Relaxed surfaces of CaNiGe2O6 (C2/c)

Miller indices refer to the conventional cell with roughly a = 10.1 Å, b = 8.9 Å, c = 5.4 Å, beta = 105.1°. A slab's termination, or an adsorbate's site, needn't be the most stable one. Unless it was free, the lattice is the bulk crystal's, which may come from another functional.

A (21-1) slab (12 Ca, 24 Ge, 12 Ni and 72 O atoms), relaxed in r2SCAN+U with the first 46 atoms held:
120
Lattice="10.4321 0 0 -4.2273 11.9899 0 0 0 27.445" pbc="T T F"
Ge 0.276 2.431 11.631
Ca -2.021 11.848 11.64
O 7.854 4.681 11.812
O -1.649 7.309 11.865
Ca 8.226 0.142 12.037
Ge 5.929 9.559 12.047
O 6.756 1.967 12.291
O 1.76 2.044 12.4
Ni 6.947 6.431 12.45
O 1.899 11.161 12.492
O 1.613 8.235 12.622
O 2.731 4.937 12.713
O 9.399 2.401 12.848
Ge 7.798 3.244 12.771
Ge 4.332 4.094 12.791
O 6.29 11.093 12.939
Ni 5.182 0.908 13.111
O 6.003 8.167 13.07
O -0.063 5.294 13.161
O 5.373 5.372 13.27
Ca 3.904 7.197 13.524
Ge 1.973 9.77 13.514
O 3.347 0.03 13.696
O 4.276 2.657 13.749
Ge 1.422 4.908 13.931
Ca -0.509 7.48 13.921
O -1.978 9.305 14.175
Ni 2.44 1.78 14.334
O 3.458 9.383 14.284
O 7.824 6.51 14.375
O 7.538 3.584 14.506
O 8.655 0.286 14.597
O 0.665 9.74 14.732
Ge -0.937 10.583 14.654
Ge 6.029 11.433 14.674
O 1.782 6.442 14.823
O 5.862 0.643 15.045
O 1.496 3.516 14.953
Ni 6.88 8.246 14.995
O 0.866 0.721 15.154
Ca -0.603 2.546 15.408
Ge 7.898 5.119 15.398
O 5.044 7.369 15.58
O 5.974 9.996 15.633
Ge 7.347 0.256 15.814
Ca 5.416 2.829 15.805
O 7.062 7.417 7.499
O -0.062 2.077 8.096
Ca 6.819 9.686 8.328
O 5.197 11.334 8.537
Ge 7.925 6.895 8.834
O 4.788 8.625 8.786
Ni -0.822 3.559 8.911
Ge 0.16 0.607 8.977
O 5.323 2.195 8.963
O 4.401 5.537 8.974
O -1.732 5.396 9.244
O -1.534 8.343 9.239
O -2.598 11.693 9.157
Ge 6.839 1.485 9.406
O 7.888 2.784 9.413
Ni 3.854 10.196 9.456
O 2.496 2.645 9.598
Ge 4.796 7.102 9.56
Ca 6.361 4.494 9.788
O 2.004 9.362 9.946
O 2.71 11.88 9.923
Ca 2.442 4.842 10.106
Ge 3.979 2.155 10.193
O 6.503 6.791 10.227
O 0.956 6.576 10.435
O 0.167 3.864 10.618
O -0.299 0.999 10.741
Ni 1.044 10.922 10.696
Ge 1.962 7.903 10.876
Ge -1.59 8.769 10.936
O -3.181 9.613 10.899
O 3.628 7.181 10.995
O 4.325 0.738 11.139
O 4.582 3.653 11.094
Ni -0.718 5.577 11.221
O 4.42 9.994 11.359
O -0.53 10.009 11.451
O 3.925 4.668 15.994
O -1.025 4.683 16.086
Ni 4.114 9.1 16.224
O 3.297 1.95 16.306
O -0.233 7.496 16.45
O -1.186 11.024 16.351
O 6.576 5.065 16.546
Ge 4.986 5.908 16.509
Ge 1.434 6.774 16.569
O 7.922 1.688 16.704
Ni 2.351 3.755 16.749
O 3.229 10.814 16.826
O 2.44 8.102 17.01
O 7.324 7.886 17.218
Ge 3.644 0.533 17.252
Ca 0.953 9.835 17.339
O 0.685 2.797 17.522
O 1.391 5.315 17.499
Ca -2.966 10.183 17.657
O 5.126 0.042 17.847
Ge -1.401 7.575 17.884
Ge 0.784 1.202 18.039
Ni -0.459 4.481 17.989
O 5.939 11.893 18.032
O 4.93 6.334 18.206
O 5.127 9.281 18.201
O 5.993 2.984 18.288
O 2.299 0.492 18.482
Ge 7.463 2.081 18.468
O -1.006 9.14 18.471
Ni 4.217 11.118 18.534
Ge 5.903 7.782 18.611
O -1.393 6.053 18.659
O 8.63 3.343 18.908
Ca 7.008 4.991 19.117
O 7.685 0.61 19.349
O 6.766 7.26 19.946

A (101) slab (12 Ca, 24 Ge, 12 Ni and 72 O atoms), relaxed in r2SCAN+U:
120
Lattice="8.9173 0 0 0 12.6815 0 0 0 27.5922" pbc="T T F"
O 4.595 2.427 8.13
O 8.78 8.767 8.131
O 6.145 5.212 8.241
O 7.23 11.552 8.242
Ge 4.822 4.156 8.505
Ge 8.554 10.496 8.506
O 1.096 1.718 8.617
O 3.471 5.215 8.622
O 3.362 8.059 8.618
O 0.987 11.556 8.622
Ca 2.829 0.173 8.701
Ca 1.63 6.514 8.701
Ni 8.474 0.487 8.783
Ni 4.902 6.828 8.783
O 0.41 4.601 9.086
O 4.048 10.942 9.086
O 7.208 1.923 9.166
O 6.167 8.264 9.17
Ge 5.585 1.955 9.596
Ge 7.791 8.295 9.598
Ge 1.063 3.11 9.656
Ge 3.395 9.451 9.656
O 4.765 0.588 10.305
O 5.276 3.563 10.331
O 8.612 6.929 10.306
O 8.1 9.905 10.332
Ca 7.368 4.776 10.353
Ca 6.008 11.116 10.354
O 2.513 3.306 10.603
O 1.944 9.647 10.603
O 5.152 6.257 10.708
O 8.224 12.598 10.708
Ni 3.542 4.982 10.821
Ni 0.916 11.323 10.821
O 2.128 0.224 10.917
O 2.331 6.565 10.918
O 8.866 2.817 11.132
O 4.509 9.158 11.133
Ge 3.609 0.481 11.722
Ge 8.1 1.331 11.707
Ge 0.85 6.822 11.722
Ge 5.276 7.672 11.707
O 6.56 1.688 12.412
O 0.362 5.274 12.407
O 6.816 8.029 12.411
O 4.097 11.615 12.407
O 3.708 1.799 12.827
Ca 1.753 3.148 12.798
Ni 5.247 3.234 12.753
O 3.638 4.596 12.811
O 6.621 4.703 12.765
O 0.75 8.139 12.827
Ca 2.706 9.489 12.799
Ni 8.129 9.575 12.752
O 0.821 10.937 12.812
O 6.755 11.044 12.766
O 0.236 1.088 13.184
O 4.223 7.428 13.185
Ge 8.037 5.025 13.679
Ge 5.338 11.366 13.679
Ge 3.579 5.941 13.913
Ge 0.88 12.282 13.913
O 8.681 3.537 14.408
O 4.694 9.879 14.408
O 5.279 0.03 14.781
Ni 3.67 1.392 14.84
Ca 7.164 1.477 14.794
O 5.209 2.827 14.765
O 2.163 6.264 14.827
O 8.096 6.37 14.781
Ni 0.788 7.732 14.84
Ca 6.212 7.818 14.793
O 8.167 9.168 14.765
O 2.296 12.605 14.827
O 2.358 2.937 15.18
O 4.82 5.692 15.186
O 2.101 9.278 15.181
O 8.556 12.033 15.185
Ge 0.817 3.295 15.885
Ge 5.308 4.144 15.871
Ge 3.642 9.635 15.885
Ge 8.068 10.485 15.87
O 0.051 1.809 16.461
O 4.409 8.149 16.46
O 6.789 4.401 16.675
O 6.587 10.742 16.675
Ni 8.001 5.984 16.771
Ni 5.375 12.325 16.771
O 0.693 4.709 16.885
O 3.766 11.05 16.884
O 6.404 1.319 16.989
O 6.973 7.66 16.989
Ca 2.91 6.191 17.239
Ca 1.55 12.531 17.239
O 3.641 1.062 17.261
O 4.153 4.037 17.287
O 0.818 7.403 17.26
O 0.306 10.378 17.287
Ge 7.854 1.515 17.936
Ge 5.522 7.856 17.936
Ge 3.332 2.671 17.996
Ge 1.127 9.012 17.994
O 1.709 2.703 18.426
O 2.75 9.043 18.422
O 8.507 0.024 18.507
O 4.869 6.365 18.506
Ni 0.443 4.139 18.81
Ni 4.015 10.479 18.809
Ca 6.089 4.453 18.891
Ca 7.288 10.793 18.891
O 7.821 2.908 18.975
O 7.931 5.751 18.97
O 5.555 9.249 18.975
O 5.446 12.092 18.97
Ge 4.096 0.47 19.087
Ge 0.363 6.811 19.086
O 1.687 5.755 19.351
O 2.772 12.095 19.351
O 4.322 2.199 19.462
O 0.137 8.54 19.461

A (111) slab (12 Ca, 24 Ge, 12 Ni and 72 O atoms), relaxed in r2SCAN+U with the first 48 atoms held:
120
Lattice="10.4321 0 0 4.2015 11.9653 0 0 0 26.1083" pbc="T T F"
O 10.369 0.489 10.939
O 7.254 6.471 10.939
O 5.373 0.411 11.048
O 2.258 6.394 11.048
O 11.264 3.524 11.285
O 8.148 9.507 11.285
O 6.268 3.447 11.394
O 13.584 9.43 11.394
Ge 4.783 4.301 11.507
Ge 12.099 10.283 11.507
Ni 6.947 1.533 11.779
Ni 3.832 7.516 11.779
O 3.474 3.141 11.878
O 10.791 9.124 11.878
O 8.783 2.374 12.416
O 5.668 8.356 12.416
O 4.709 5.723 12.486
O 12.026 11.706 12.486
Ge 1.873 3.491 12.649
O 9.099 5.279 12.568
Ge 9.19 9.473 12.649
O 5.984 11.261 12.568
Ca 3.904 0.771 12.855
Ca 11.221 6.753 12.855
Ca 9.923 0.488 13.253
Ca 6.808 6.471 13.253
O 1.613 1.963 13.54
Ge 8.839 3.751 13.459
O 8.93 7.946 13.54
Ge 5.724 9.734 13.459
O 6.003 1.518 13.623
O 2.888 7.501 13.623
O 1.929 4.868 13.692
O 9.246 10.851 13.692
O 7.238 4.101 14.23
O 4.123 10.083 14.23
Ni 3.765 5.708 14.329
Ni 11.081 11.691 14.329
Ge 5.929 2.941 14.601
Ge 13.246 8.924 14.601
O 4.444 3.795 14.714
O 11.761 9.777 14.714
O 9.88 3.718 14.823
O 6.765 9.7 14.823
O 8.454 0.848 15.06
O 5.339 6.83 15.06
O 3.458 0.77 15.169
O 10.775 6.753 15.169
O 8.788 5.908 7.705
O 5.673 11.891 7.706
O 5.998 5.815 8.076
O 13.314 11.798 8.076
O 6.227 0.767 8.222
O 3.111 6.749 8.222
Ni 9.86 4.419 8.339
Ni 6.745 10.402 8.339
Ge 10.586 0.707 8.41
Ge 7.471 6.69 8.409
O 10.574 2.405 8.656
O 11.584 5.003 8.721
O 7.459 8.387 8.656
O 8.469 10.986 8.721
O 4.263 2.195 8.907
O 11.58 8.178 8.907
Ge 7.63 0.249 9.025
Ge 4.515 6.232 9.025
Ca 6.316 3.118 9.078
Ca 3.201 9.101 9.078
Ge 4.54 0.58 9.487
Ca 2.354 3.154 9.525
Ge 11.857 6.563 9.487
Ca 9.671 9.137 9.525
O 4.37 4.657 9.801
O 11.686 10.64 9.801
O 8.695 4.173 9.874
O 5.58 10.156 9.874
O 7.979 1.628 10.011
O 4.863 7.611 10.011
O 2.74 0.755 10.436
O 10.057 6.738 10.436
Ni 9.676 2.477 10.625
Ni 6.56 8.459 10.625
Ge 8.8 5.621 10.853
Ge 5.685 11.604 10.853
Ge 1.912 1.62 15.256
Ge 9.229 7.603 15.256
Ni 11.468 4.765 15.484
Ni 8.353 10.747 15.484
O 0.655 0.504 15.672
O 7.972 6.486 15.672
O 2.733 5.613 16.097
O 10.05 11.596 16.097
O 2.016 3.068 16.234
O 9.333 9.051 16.234
O 6.343 2.584 16.308
O 3.227 8.567 16.308
Ge 9.287 0.679 16.622
Ca 8.358 4.087 16.584
Ge 6.172 6.661 16.622
Ca 5.242 10.07 16.584
Ca 4.396 4.124 17.03
Ca 11.713 10.106 17.03
Ge 6.197 1.01 17.083
Ge 3.082 6.993 17.083
O 6.449 5.047 17.201
O 13.765 11.029 17.201
O 9.56 2.238 17.387
O 6.444 8.221 17.387
O 10.57 4.837 17.453
O 7.455 10.82 17.452
Ge 3.242 0.552 17.699
Ge 10.558 6.535 17.699
Ni 11.284 2.822 17.769
Ni 8.168 8.806 17.769
O 7.601 0.492 17.886
O 4.485 6.475 17.886
O 4.714 1.427 18.032
O 12.031 7.409 18.032
O 1.924 1.333 18.403
O 9.24 7.316 18.403
